Relaxed structures: P63/mmc La(0001) on P63/mmc InGaO3(0001)

3 cells of La(0001) on 4 of InGaO3(0001), with [01-10] along [11-20]; the film is strained by +2.3% and +2.3% in the plane and −2.2% along its normal. The learned potential PET-MAD placed the film on the substrate, for up to three pairs of terminations. DFT then relaxed up to 6 Å on each side of the interface, with the rest of the substrate held and the rest of the film rigid, and the same atoms of each slab alone.

The strained slab of P63/mmc La(0001) alone (La12), relaxed in r2SCAN+rVV10:
12
Lattice="-6.643 0 0 3.3215 -5.753 0 0 0 21.6" pbc="T T F"
La -2.735 -5.6 6.469
La 0.586 -3.682 6.469
La -2.735 -1.765 6.469
La -0.562 -5.674 9.278
La -3.884 -3.756 9.278
La -0.562 -1.839 9.278
La -2.713 -5.589 12.334
La 0.608 -3.672 12.334
La -2.713 -1.754 12.334
La 1.703 -5.583 15.05
La -1.618 -3.665 15.05
La -4.94 -1.747 15.05
